Relaxed point defects in ThK2Ti2O7 (Cmc21)

Each is one defect in a periodic cell, named by the atoms that it adds and removes. Nearby atoms may have rearranged, and its site needn't be the most stable one. Unless it was free, the lattice is the bulk crystal's, which may come from another functional.

O in place of one Th atom (K16O57Th7Ti16, charge -4), loosely relaxed in r2SCAN:
96
Lattice="0 0 -10.9045 0 -10.8803 -5.4522 -10.9464 -2.7201 -5.4522" pbc="T T T"
Ti -8.758 -12.227 -19.052
O -6.984 -12.081 -19.1
O -9.143 -10.619 -17.975
O -8.915 -7.891 -17.469
K -6.729 -12.305 -16.358
O -6.979 -9.635 -16.374
Ti -8.757 -9.546 -16.413
K -6.704 -6.883 -16.356
K -4.192 -9.607 -16.347
O -10.935 -13.303 -15.863
O -1.669 -8.29 -15.16
O -9.412 -5.55 -15.086
O -9.159 -10.916 -15.05
O -2.041 -11.017 -14.852
O -9.022 -8.303 -14.829
O -8.909 -2.862 -14.847
Th -10.943 -9.666 -13.939
O -0.002 -9.739 -13.806
Ti -8.738 -12.23 -13.704
Th -0.001 -6.878 -13.724
Ti -8.838 -6.81 -13.651
O -7.064 -6.635 -13.664
K -6.715 -3.988 -13.672
O -3.906 -3.895 -13.663
O -6.971 -12.086 -13.611
Ti -2.202 -9.508 -13.601
K -6.765 -9.422 -13.645
O -3.977 -9.362 -13.649
K -4.251 -6.701 -13.63
Ti -2.134 -4.071 -13.642
O -10.943 -12.412 -13.456
O -10.944 -7.294 -13.446
O -1.808 -7.9 -12.525
O -9.31 -10.701 -12.386
O -9.422 -5.333 -12.369
O -1.508 -2.553 -12.4
O -2.079 -10.852 -12.247
O -8.874 -2.689 -12.243
O -8.903 -7.945 -12.016
O -2.028 -5.172 -12.015
Th -10.942 -6.908 -11.058
Th 0 -4.087 -11.077
Ti -2.185 -6.827 -10.962
O -6.984 -4.27 -10.964
O -3.893 -1.526 -10.952
K -6.753 -12.323 -10.895
O -6.976 -9.661 -10.912
K -4.208 -9.594 -10.909
Ti -8.749 -9.507 -10.913
K -6.7 -6.89 -10.907
O -3.962 -6.907 -10.922
O 0.001 -6.475 -10.934
K -4.234 -4.15 -10.907
Ti -8.737 -4.032 -10.947
Ti -2.118 -1.322 -10.93
O -0.001 -0.934 -10.711
O -9.28 -11.008 -9.706
O -9.408 -5.583 -9.678
O -1.782 -8.193 -9.598
O -1.534 -2.828 -9.632
O -1.918 -5.582 -9.375
O -2.171 -11.15 -9.285
O -8.947 -8.343 -9.312
O -8.764 -2.998 -9.268
Ti -2.201 -9.507 -8.253
K -6.718 -9.412 -8.17
O -3.966 -9.36 -8.159
Ti -8.809 -6.784 -8.188
K -4.188 -6.706 -8.197
O -7.038 -6.603 -8.207
Ti -2.101 -4.091 -8.196
K -6.62 -3.998 -8.162
O -3.874 -3.921 -8.213
K -4.225 -1.267 -8.215
Th -0.001 -1.14 -8.231
O -1.629 -7.982 -6.935
O -9.444 -5.27 -6.947
O -1.521 -2.614 -6.916
O -1.939 -10.685 -6.646
O -2.04 -5.222 -6.559
O -9.004 -2.518 -6.637
Th 0 -9.506 -5.56
O -3.962 -6.94 -5.469
Ti -2.191 -6.789 -5.461
O -7.057 -4.249 -5.502
K -4.258 -4.177 -5.457
Ti -8.83 -4.041 -5.478
O -3.967 -1.564 -5.51
Ti -2.215 -1.321 -5.498
O -0.004 -1.075 -5.498
O 0.001 -6.491 -5.299
O -1.541 -2.866 -4.226
O -1.998 -5.631 -3.856
Th 0 -1.105 -3.041
K -4.284 -1.278 -2.709
O 0 -4.549 -2.583

O in place of one Th atom (K16O57Th7Ti16, charge -6), loosely relaxed in r2SCAN:
96
Lattice="0 0 -10.9045 0 -10.8803 -5.4522 -10.9464 -2.7201 -5.4522" pbc="T T T"
Ti -9.062 -12.197 -18.96
O -7.21 -12.187 -19.038
Th -10.935 -9.494 -19.05
O -10.938 -11.444 -18.2
O -8.805 -10.471 -17.928
O -8.94 -7.843 -17.395
K -6.826 -12.256 -16.407
Ti -8.651 -9.507 -16.383
K -6.667 -6.853 -16.3
K -4.097 -9.605 -16.226
O -6.859 -9.528 -16.232
O -9.162 -10.919 -15.06
O -1.562 -8.315 -15.132
O -9.351 -5.646 -15.123
O -8.843 -3.003 -14.862
O -2.12 -11.184 -14.848
O -8.938 -8.373 -14.695
O -0.01 -10.22 -14.334
Th -10.942 -9.6 -13.949
Ti -8.798 -12.208 -13.712
O -7.015 -12.124 -13.624
K -6.682 -9.468 -13.554
O -3.732 -9.467 -13.553
Ti -8.79 -6.871 -13.591
K -4.276 -6.809 -13.6
O -7.015 -6.665 -13.597
Ti -2.257 -4.092 -13.63
K -6.779 -3.977 -13.611
O -4.037 -3.975 -13.592
Ti -1.879 -9.475 -13.495
O -10.944 -7.253 -13.464
O -2.118 -7.746 -12.48
O -1.624 -2.558 -12.462
O -9.356 -10.707 -12.368
O -9.39 -5.362 -12.394
O -1.713 -10.898 -12.207
O -9.233 -2.738 -12.22
O -8.911 -7.932 -11.938
O -2.008 -5.118 -11.946
Th -0.004 -4.031 -11.133
Th -10.943 -12.293 -11.047
O -7.08 -4.128 -10.961
O -3.998 -1.533 -11.007
O -7.012 -9.683 -10.879
K -4.113 -9.544 -10.93
Ti -2.278 -6.786 -10.934
K -4.302 -4.133 -10.864
Ti -8.878 -4.037 -10.927
Ti -2.215 -1.333 -10.901
O 0 -1.171 -10.919
K -6.816 -12.326 -10.806
Ti -8.796 -9.505 -10.843
K -6.753 -6.813 -10.847
O -4.069 -6.813 -10.789
O -0.001 -6.387 -10.848
O -10.943 -9.081 -10.7
O -9.379 -11.031 -9.683
O -9.087 -5.724 -9.703
O -1.592 -2.928 -9.676
O -1.785 -8.199 -9.603
O -1.986 -11.121 -9.304
O -8.969 -2.948 -9.31
O -8.876 -8.423 -9.204
O -1.996 -5.647 -9.246
Th -0.006 -1.431 -8.359
Ti -2.14 -9.497 -8.255
O -3.921 -9.422 -8.163
O -10.943 -7.054 -8.154
Ti -8.69 -6.812 -8.173
K -6.738 -4.001 -8.21
O -3.936 -3.936 -8.163
K -4.22 -1.247 -8.17
O 0 -9.774 -8.06
K -6.647 -9.528 -8.146
K -4.186 -6.759 -8.091
O -6.913 -6.686 -8.113
Ti -2.161 -4.144 -8.143
O -9.323 -5.279 -7.006
O -1.58 -7.986 -6.914
O -1.564 -2.64 -6.945
O -1.942 -10.703 -6.635
O -8.994 -2.541 -6.642
O -2.035 -5.209 -6.49
O -6.958 -4.25 -5.542
Th 0.001 -4.051 -5.516
O -3.889 -1.413 -5.51
Ti -2.086 -1.325 -5.474
O -3.91 -6.96 -5.41
Ti -2.133 -6.785 -5.384
K -4.222 -4.099 -5.428
Ti -8.741 -4.049 -5.45
O -0.006 -1.543 -5.099
O -1.866 -3.011 -4.263
O -2.049 -5.704 -3.747
K -4.25 -1.294 -2.76
Th -0.001 -1.237 -2.835

O in place of one Th atom (K16O57Th7Ti16, charge -1, atomic moments summing to 0.9 μB), loosely relaxed in r2SCAN:
96
Lattice="0 0 -10.9045 0 -10.8803 -5.4522 -10.9464 -2.7201 -5.4522" pbc="T T T"
O -10.924 -12.5 -19.286
Ti -8.833 -12.138 -19.168
O -7.066 -12.189 -19.01
O -9.196 -10.594 -18.018
O -8.912 -7.893 -17.442
O -10.409 -13.062 -16.797
O -7.011 -9.666 -16.38
Ti -8.776 -9.584 -16.399
K -4.236 -9.607 -16.368
O -10.942 -9.199 -16.415
K -6.696 -12.316 -16.317
K -6.698 -6.899 -16.333
O -10.942 -3.653 -16.259
O -9.214 -10.946 -15.053
O -1.679 -8.252 -15.12
O -9.451 -5.566 -15.08
O -2.037 -10.977 -14.918
O -9.047 -8.309 -14.814
O -8.934 -2.993 -14.649
Th -10.944 -9.615 -13.922
Ti -8.792 -12.242 -13.674
K -6.76 -9.443 -13.66
Th -0.058 -6.824 -13.687
K -6.656 -4.018 -13.652
O -3.878 -3.859 -13.692
O -7.028 -12.134 -13.625
Ti -2.217 -9.507 -13.6
O -3.976 -9.373 -13.648
Ti -8.842 -6.805 -13.641
K -4.234 -6.694 -13.635
O -7.081 -6.641 -13.641
Ti -2.13 -4.066 -13.646
O -10.939 -12.517 -13.471
O -10.939 -7.222 -13.448
O -1.803 -7.945 -12.503
O -9.357 -10.699 -12.409
O -2.049 -10.894 -12.28
O -9.412 -5.207 -12.348
O -1.536 -2.603 -12.342
O -2.012 -5.255 -12.132
O -8.939 -7.905 -11.986
O -9.121 -2.411 -11.86
Ti -2.18 -6.85 -10.961
Th -0.009 -4.137 -11.029
K -6.713 -12.314 -10.894
O -6.998 -9.659 -10.932
K -4.238 -9.595 -10.917
Ti -8.757 -9.488 -10.93
K -6.647 -6.936 -10.906
O -3.945 -6.919 -10.915
O -7.002 -4.25 -10.931
K -4.218 -4.183 -10.918
O -10.839 -3.42 -10.932
O -3.946 -1.534 -10.944
Ti -2.198 -1.324 -10.924
O -10.934 -9.264 -10.753
Ti -8.733 -4.252 -10.77
O -9.222 -11.075 -9.769
O -9.42 -5.617 -9.674
O -1.741 -8.14 -9.563
O -1.544 -2.77 -9.6
O -1.88 -5.487 -9.469
O -2.006 -11.07 -9.372
O -8.965 -8.385 -9.29
O -8.944 -3.048 -9.233
Th -0.087 -1.244 -8.363
Ti -2.179 -9.504 -8.274
K -6.702 -9.459 -8.172
O -3.938 -9.381 -8.196
K -4.211 -6.707 -8.207
O -7.041 -6.624 -8.209
Ti -2.121 -4.09 -8.195
O -3.878 -3.911 -8.201
K -4.26 -1.26 -8.193
Ti -8.792 -6.857 -8.135
K -6.65 -3.991 -8.104
O -10.93 -7.22 -8.027
O -1.605 -8.049 -6.91
O -9.412 -5.263 -6.92
O -1.496 -2.624 -6.839
O -1.957 -10.771 -6.716
O -2.008 -5.3 -6.656
O -8.975 -2.491 -6.538
Th -0.048 -9.466 -5.58
Th -0.05 -4.24 -5.592
O -3.955 -6.953 -5.47
Ti -2.2 -6.815 -5.477
K -4.255 -4.201 -5.471
O -3.95 -1.549 -5.459
Ti -2.219 -1.314 -5.476
O -7.044 -4.241 -5.449
Ti -8.801 -4.048 -5.431
O -1.408 -2.735 -4.186
O -1.947 -5.517 -3.985
K -4.287 -1.241 -2.723
Th -0.044 -1.23 -2.726

O in place of one Th atom (K16O57Th7Ti16, charge -3, atomic moments summing to 0.9 μB), loosely relaxed in r2SCAN:
96
Lattice="0 0 -10.9045 0 -10.8803 -5.4522 -10.9464 -2.7201 -5.4522" pbc="T T T"
O -6.987 -12.076 -19.11
Ti -8.755 -12.234 -19.039
O -9.146 -10.625 -17.973
O -8.908 -7.897 -17.483
Th -10.945 -6.832 -16.515
K -6.706 -12.314 -16.359
Ti -8.771 -9.55 -16.406
O -6.998 -9.65 -16.369
K -4.207 -9.609 -16.354
O -10.944 -9.183 -16.392
K -6.701 -6.9 -16.346
O -1.651 -8.285 -15.149
O -9.422 -5.539 -15.077
O -9.205 -10.903 -15.039
O -2.033 -11.03 -14.849
O -9.023 -8.28 -14.834
O -8.915 -2.871 -14.847
Th -10.944 -9.623 -13.919
O -0.001 -9.776 -13.795
Ti -8.772 -12.218 -13.697
K -6.76 -9.422 -13.65
O -3.97 -9.356 -13.662
Th 0 -6.875 -13.713
K -6.693 -3.975 -13.666
O -3.893 -3.882 -13.67
O -7.006 -12.092 -13.641
Ti -2.201 -9.516 -13.589
Ti -8.834 -6.804 -13.645
K -4.24 -6.7 -13.629
O -7.069 -6.621 -13.649
Ti -2.132 -4.081 -13.641
O -10.944 -7.265 -13.454
O -1.801 -7.907 -12.522
O -9.331 -10.719 -12.384
O -1.497 -2.562 -12.395
O -9.44 -5.315 -12.337
O -2.125 -10.859 -12.228
O -8.823 -2.695 -12.224
O -8.918 -7.955 -12.031
O -2.031 -5.18 -12.031
Th -10.942 -6.92 -11.043
Ti -2.168 -6.835 -10.954
K -6.757 -12.328 -10.898
O -6.988 -9.671 -10.92
K -4.231 -9.602 -10.908
Ti -8.754 -9.518 -10.915
K -6.682 -6.918 -10.906
O -3.941 -6.929 -10.917
O -6.958 -4.292 -10.92
K -4.223 -4.173 -10.892
Ti -8.697 -4.067 -10.94
O -3.904 -1.542 -10.942
Ti -2.14 -1.321 -10.921
O -10.944 -9.216 -10.763
O -0.001 -0.937 -10.768
O 0 -10.456 -10.576
O -9.296 -11.003 -9.697
O -9.447 -5.547 -9.671
O -1.738 -8.183 -9.587
O -1.528 -2.819 -9.625
O -1.919 -5.562 -9.38
O -2.06 -11.122 -9.336
O -8.952 -8.326 -9.34
O -8.887 -2.963 -9.33
Th 0.001 -1.183 -8.283
Ti -2.176 -9.499 -8.245
K -6.716 -9.416 -8.173
O -3.941 -9.364 -8.189
Ti -8.807 -6.797 -8.187
K -4.199 -6.699 -8.199
O -7.046 -6.594 -8.213
Ti -2.106 -4.086 -8.19
K -6.67 -3.968 -8.154
O -3.873 -3.908 -8.193
K -4.247 -1.26 -8.21
O -10.943 -7.261 -8.053
O 0.001 -9.769 -7.978
O -1.611 -8 -6.934
O -9.452 -5.281 -6.943
O -1.502 -2.598 -6.886
O -1.977 -10.708 -6.656
O -8.97 -2.547 -6.653
O -2.024 -5.234 -6.574
Th 0.001 -9.502 -5.555
O -3.95 -6.954 -5.473
Ti -2.185 -6.8 -5.463
O -7.045 -4.269 -5.49
K -4.271 -4.21 -5.456
Ti -8.808 -4.041 -5.468
O -3.989 -1.582 -5.47
Ti -2.25 -1.353 -5.491
O 0 -0.884 -5.515
O -1.497 -2.828 -4.219
O -1.991 -5.612 -3.885
Th 0 -1.193 -2.903
K -4.257 -1.252 -2.707

O in place of one Th atom (K16O57Th7Ti16, charge -5, atomic moments summing to 0.9 μB), loosely relaxed in r2SCAN:
96
Lattice="0 0 -10.9045 0 -10.8803 -5.4522 -10.9464 -2.7201 -5.4522" pbc="T T T"
Th -10.939 -9.486 -19.107
Ti -8.947 -12.212 -18.982
O -7.136 -12.172 -19.038
O -10.936 -11.633 -18.237
O -8.866 -10.475 -17.954
O -8.939 -7.842 -17.395
K -6.791 -12.279 -16.378
Ti -8.675 -9.512 -16.392
O -6.89 -9.553 -16.26
K -4.131 -9.611 -16.263
K -6.666 -6.861 -16.296
O -9.162 -10.91 -15.057
O -1.573 -8.313 -15.118
O -9.373 -5.613 -15.097
O -2.126 -11.129 -14.855
O -8.831 -2.955 -14.865
O -8.977 -8.349 -14.73
O -0.007 -10.142 -14.249
Th -10.944 -9.6 -13.952
Ti -8.796 -12.209 -13.713
O -7.017 -12.125 -13.619
K -6.715 -9.47 -13.571
O -3.805 -9.452 -13.562
Ti -8.803 -6.866 -13.592
K -4.287 -6.788 -13.595
O -7.032 -6.674 -13.602
Ti -2.244 -4.092 -13.621
K -6.764 -3.997 -13.608
O -4.018 -3.96 -13.584
O -10.944 -12.483 -13.52
Ti -1.993 -9.49 -13.519
O -10.945 -7.254 -13.447
O -2.064 -7.753 -12.504
O -9.366 -10.706 -12.36
O -9.395 -5.36 -12.389
O -1.574 -2.562 -12.442
O -1.791 -10.897 -12.227
O -9.155 -2.739 -12.238
O -8.914 -7.941 -11.942
O -2.01 -5.118 -11.943
Th -10.942 -12.269 -11.057
Th -0.002 -4.045 -11.104
O -3.967 -1.538 -10.996
O -7.008 -9.691 -10.881
K -4.147 -9.557 -10.907
Ti -2.26 -6.791 -10.941
O 0 -6.429 -10.902
O -7.073 -4.152 -10.946
K -4.298 -4.14 -10.857
Ti -8.863 -4.037 -10.925
Ti -2.192 -1.327 -10.895
K -6.784 -12.335 -10.836
Ti -8.782 -9.505 -10.844
K -6.746 -6.822 -10.847
O -4.043 -6.833 -10.815
O -0.001 -1.098 -10.84
O -10.942 -9.096 -10.649
O -9.369 -11.03 -9.668
O -9.123 -5.712 -9.687
O -1.781 -8.192 -9.602
O -1.573 -2.895 -9.648
O -1.987 -11.106 -9.318
O -1.962 -5.625 -9.28
O -8.965 -2.937 -9.32
O -8.872 -8.426 -9.198
Ti -2.14 -9.495 -8.257
Th -0.004 -1.418 -8.324
O -3.916 -9.415 -8.158
Ti -8.703 -6.809 -8.164
K -6.731 -3.999 -8.202
O -3.921 -3.942 -8.164
K -4.221 -1.264 -8.163
K -6.643 -9.504 -8.143
O -10.944 -7.125 -8.141
K -4.187 -6.752 -8.111
O -6.931 -6.674 -8.112
Ti -2.149 -4.142 -8.143
O -9.376 -5.281 -6.985
O -1.568 -7.985 -6.906
O -1.559 -2.638 -6.941
O -9.008 -2.549 -6.652
O -1.928 -10.711 -6.648
O -2.033 -5.216 -6.492
O -6.988 -4.258 -5.536
Th -0.001 -4.053 -5.515
O -3.892 -1.434 -5.497
Ti -2.096 -1.324 -5.472
O -3.916 -6.967 -5.417
Ti -2.147 -6.784 -5.39
K -4.23 -4.109 -5.422
Ti -8.761 -4.045 -5.445
O -0.004 -1.506 -5.139
O -1.83 -2.995 -4.241
O -2.058 -5.707 -3.743
Th -0.001 -1.235 -2.866
K -4.236 -1.288 -2.752

O in place of one Ti atom (K16O57Th8Ti15, charge -2), loosely relaxed in r2SCAN:
96
Lattice="0 0 -10.9045 0 -10.8803 -5.4522 -10.9464 -2.7201 -5.4522" pbc="T T T"
O -8.096 -12.581 -19.83
Th -10.914 -9.561 -19.284
O -9.479 -10.583 -17.752
O -8.953 -7.887 -17.432
Th -10.828 -12.231 -16.66
K -6.822 -12.35 -16.553
O -7.034 -9.697 -16.398
K -4.264 -9.589 -16.364
Ti -8.796 -9.484 -16.353
K -6.682 -6.925 -16.37
O -10.868 -3.617 -16.087
O -9.369 -11.043 -15.129
O -1.628 -8.276 -15.144
O -9.332 -5.551 -15.093
O -2.083 -11.084 -14.755
O -8.953 -8.369 -14.726
O -8.645 -3.109 -14.596
O -6.752 -1.688 -13.893
Ti -8.785 -12.249 -13.659
O -7.032 -12.094 -13.733
Ti -2.179 -9.527 -13.655
Th -10.855 -3.95 -13.744
O -0.09 -9.861 -13.628
K -6.697 -9.461 -13.643
O -3.944 -9.349 -13.625
Ti -8.768 -6.826 -13.632
O -7.007 -6.723 -13.64
K -4.221 -6.728 -13.619
K -6.562 -4.204 -13.557
Ti -2.133 -4.114 -13.616
O -3.885 -3.946 -13.613
O -9.341 -10.693 -12.463
O -1.563 -7.979 -12.394
O -9.398 -5.327 -12.361
O -1.537 -2.549 -12.354
O -1.973 -10.646 -12.031
O -8.951 -7.908 -12.034
O -2.02 -5.212 -11.976
O -9.095 -2.633 -11.95
K -6.593 -12.325 -11.061
Ti -8.808 -9.506 -10.96
Th -0.006 -4.08 -11.036
O -7.046 -9.707 -10.917
K -4.261 -9.605 -10.89
O -3.931 -6.973 -10.919
K -6.695 -6.931 -10.865
Ti -2.175 -6.785 -10.89
O -7.031 -4.267 -10.897
K -4.273 -4.165 -10.89
Ti -8.798 -4.087 -10.894
O -3.939 -1.52 -10.944
Ti -2.19 -1.336 -10.88
O -0.041 -6.36 -10.676
O -9.602 -10.819 -9.819
O -1.58 -8.318 -9.664
O -1.587 -2.853 -9.667
O -9.434 -5.598 -9.619
O -2.033 -11.097 -9.283
O -9.005 -8.33 -9.334
O -2.089 -5.651 -9.26
O -8.968 -2.959 -9.24
Th -0.038 -6.775 -8.323
K -6.947 -9.796 -8.206
Ti -2.187 -9.524 -8.206
O -3.949 -9.386 -8.19
Ti -8.812 -6.819 -8.177
O -7.059 -6.659 -8.195
K -4.319 -6.73 -8.167
Ti -2.203 -4.062 -8.192
K -6.677 -4.004 -8.234
O -3.952 -3.851 -8.204
K -4.298 -1.241 -8.209
O -0.035 -4.464 -8.087
O -0.001 -9.862 -8.019
O -1.665 -7.99 -6.954
O -9.408 -5.247 -6.922
O -1.544 -2.54 -6.942
O -1.977 -10.689 -6.577
O -2.106 -5.155 -6.569
O -8.912 -2.452 -6.5
Th -0.009 -9.496 -5.595
O -0.08 -6.351 -5.562
O -6.975 -4.29 -5.584
Th -0.027 -4.071 -5.631
O -3.96 -6.923 -5.453
Ti -2.205 -6.74 -5.487
Ti -8.71 -4.066 -5.501
O -3.9 -1.498 -5.507
Ti -2.146 -1.318 -5.48
K -4.272 -4.118 -5.412
O -0.052 -1.027 -5.272
O -1.604 -2.876 -4.185
O -1.971 -5.644 -3.854
Th -0.042 -1.304 -2.912
K -4.19 -1.321 -2.741
O -0.015 -4.471 -2.546

O in place of one Ti atom (K16O57Th8Ti15, charge -4), loosely relaxed in r2SCAN:
96
Lattice="0 0 -10.9045 0 -10.8803 -5.4522 -10.9464 -2.7201 -5.4522" pbc="T T T"
Th -10.875 -9.641 -19.317
O -6.015 -12.036 -19.073
O -7.482 -11.937 -19.075
O -9.59 -10.579 -17.678
O -8.943 -7.891 -17.432
Th -10.834 -12.275 -16.646
K -6.844 -12.3 -16.624
K -4.309 -9.682 -16.442
O -7.052 -9.653 -16.349
Ti -8.814 -9.47 -16.342
K -6.694 -6.895 -16.338
O -1.589 -8.327 -15.178
O -9.403 -11.028 -15.115
O -9.373 -5.63 -15.126
O -9.141 -2.971 -14.988
O -1.952 -11.094 -14.783
O -8.912 -8.391 -14.689
Th -10.788 -3.93 -13.788
Ti -8.773 -12.234 -13.668
O -7.022 -12.092 -13.714
Ti -2.163 -9.523 -13.667
O -3.943 -9.386 -13.672
O -0.12 -9.786 -13.564
K -6.686 -9.461 -13.636
Ti -8.759 -6.818 -13.633
K -4.285 -6.746 -13.613
O -7.012 -6.588 -13.637
Ti -2.175 -4.188 -13.639
O -3.933 -4.062 -13.641
K -6.88 -3.637 -13.62
O -9.308 -10.714 -12.458
O -1.611 -7.975 -12.396
O -9.418 -5.359 -12.395
O -1.612 -2.616 -12.423
O -1.982 -10.67 -12.055
O -9.194 -2.763 -12.1
O -8.935 -7.913 -12.031
O -2.055 -5.22 -11.96
Th -0.037 -4.056 -11.086
Th -10.864 -12.348 -11.015
O -7.019 -9.657 -10.966
K -4.277 -9.688 -10.854
Ti -8.781 -9.506 -10.949
O -3.942 -7.011 -10.897
K -6.7 -6.893 -10.895
Ti -2.184 -6.793 -10.88
O -7.053 -4.254 -10.911
K -4.327 -4.155 -10.934
Ti -8.825 -4.114 -10.916
O -3.918 -1.545 -10.854
Ti -2.167 -1.368 -10.894
O -0.056 -1.122 -10.941
K -6.855 -12.3 -10.614
O -0.05 -6.287 -10.637
O -9.56 -10.892 -9.866
O -1.51 -8.304 -9.681
O -1.619 -2.904 -9.678
O -9.405 -5.632 -9.645
O -1.922 -11.03 -9.363
O -9.03 -2.897 -9.373
O -8.954 -8.383 -9.319
O -2.125 -5.691 -9.227
Th -0.012 -6.777 -8.309
K -6.709 -9.562 -8.18
Ti -2.134 -9.498 -8.197
O -3.875 -9.287 -8.227
Ti -8.799 -6.845 -8.185
K -4.327 -6.702 -8.153
O -7.043 -6.632 -8.197
Ti -2.228 -4.091 -8.194
K -6.739 -3.955 -8.185
O -3.986 -3.88 -8.205
K -4.288 -1.254 -8.184
O -0.059 -4.493 -8.062
O 0.001 -9.865 -7.976
O -1.618 -7.984 -6.955
O -9.408 -5.316 -6.996
O -1.569 -2.556 -6.973
O -8.929 -2.574 -6.689
O -2.026 -10.698 -6.608
O -2.136 -5.167 -6.54
Th -0.051 -4.063 -5.646
O -3.962 -6.994 -5.466
Ti -2.202 -6.781 -5.485
O -0.063 -6.332 -5.523
O -7.014 -4.276 -5.477
Ti -8.778 -4.099 -5.496
O -3.898 -1.526 -5.518
Ti -2.146 -1.348 -5.508
K -4.327 -4.124 -5.401
O -0.057 -1.152 -5.285
O -1.658 -2.921 -4.2
O -2.007 -5.742 -3.833
Th -0.029 -1.307 -2.876
K -3.778 -1.421 -2.701
O -0.027 -4.541 -2.602

O in place of one Ti atom (K16O57Th8Ti15, charge -1, atomic moments summing to 0.9 μB), loosely relaxed in r2SCAN:
96
Lattice="0 0 -10.9045 0 -10.8803 -5.4522 -10.9464 -2.7201 -5.4522" pbc="T T T"
O -8.232 -12.576 -19.488
O -6.895 -12.449 -19.324
Th -10.902 -9.572 -19.295
O -9.476 -10.58 -17.768
O -8.95 -7.884 -17.446
Th -10.828 -12.232 -16.663
K -6.78 -12.346 -16.429
O -7.028 -9.693 -16.41
K -4.256 -9.597 -16.363
Ti -8.789 -9.49 -16.37
K -6.675 -6.916 -16.368
O -10.818 -3.605 -16.055
O -9.356 -11.04 -15.137
O -1.613 -8.284 -15.139
O -9.326 -5.498 -15.085
O -2.08 -11.086 -14.778
O -8.958 -8.34 -14.752
O -8.61 -2.93 -14.545
Ti -8.79 -12.253 -13.664
O -7.033 -12.102 -13.705
Ti -2.182 -9.528 -13.655
O -0.083 -9.913 -13.589
K -6.7 -9.457 -13.649
O -3.942 -9.351 -13.638
Ti -8.772 -6.811 -13.633
O -7.013 -6.701 -13.644
K -4.227 -6.733 -13.624
K -6.554 -4.197 -13.564
Ti -2.139 -4.118 -13.624
O -3.894 -3.932 -13.623
O -9.351 -10.692 -12.472
O -1.565 -7.994 -12.403
O -9.401 -5.305 -12.371
O -1.52 -2.559 -12.35
O -2.012 -10.676 -12.048
O -8.952 -7.916 -12.048
O -2.014 -5.216 -11.992
O -9.026 -2.582 -11.891
K -6.634 -12.338 -11.069
Ti -8.797 -9.524 -10.966
Th -0.01 -4.111 -11.037
O -3.941 -1.537 -10.965
O -7.037 -9.719 -10.919
K -4.269 -9.606 -10.908
O -3.927 -6.979 -10.926
K -6.686 -6.933 -10.888
Ti -2.175 -6.799 -10.906
O -7.019 -4.275 -10.902
K -4.273 -4.193 -10.888
Ti -8.783 -4.083 -10.899
Ti -2.199 -1.345 -10.897
O -0.037 -6.375 -10.692
O -9.54 -10.875 -9.829
O -1.584 -8.317 -9.672
O -1.58 -2.842 -9.66
O -9.434 -5.606 -9.634
O -2.042 -11.1 -9.302
O -8.99 -8.345 -9.344
O -2.071 -5.645 -9.286
O -8.962 -2.985 -9.217
Th -0.027 -6.774 -8.336
Th -0.011 -1.288 -8.292
K -6.839 -9.589 -8.201
Ti -2.179 -9.52 -8.219
O -3.94 -9.386 -8.189
Ti -8.806 -6.833 -8.204
O -7.051 -6.673 -8.204
K -4.299 -6.727 -8.176
Ti -2.208 -4.083 -8.197
K -6.666 -4.021 -8.219
O -3.955 -3.868 -8.208
K -4.292 -1.245 -8.2
O -0.03 -4.445 -8.097
O -0.001 -9.867 -8.05
O -1.648 -8.005 -6.956
O -9.384 -5.243 -6.947
O -1.58 -2.557 -6.94
O -1.957 -10.714 -6.6
O -2.08 -5.185 -6.588
O -8.927 -2.452 -6.5
Th -0.011 -9.497 -5.612
Ti -8.772 -4.113 -5.563
Th -0.023 -4.083 -5.635
O -3.951 -6.936 -5.461
Ti -2.198 -6.759 -5.484
O -0.062 -6.375 -5.52
O -7.018 -4.264 -5.526
O -3.937 -1.519 -5.476
Ti -2.181 -1.327 -5.478
K -4.274 -4.153 -5.44
O -0.054 -1.015 -5.314
O -1.598 -2.874 -4.189
O -1.975 -5.64 -3.865
Th -0.057 -1.303 -2.944
K -4.199 -1.302 -2.743
O -0.006 -4.475 -2.556
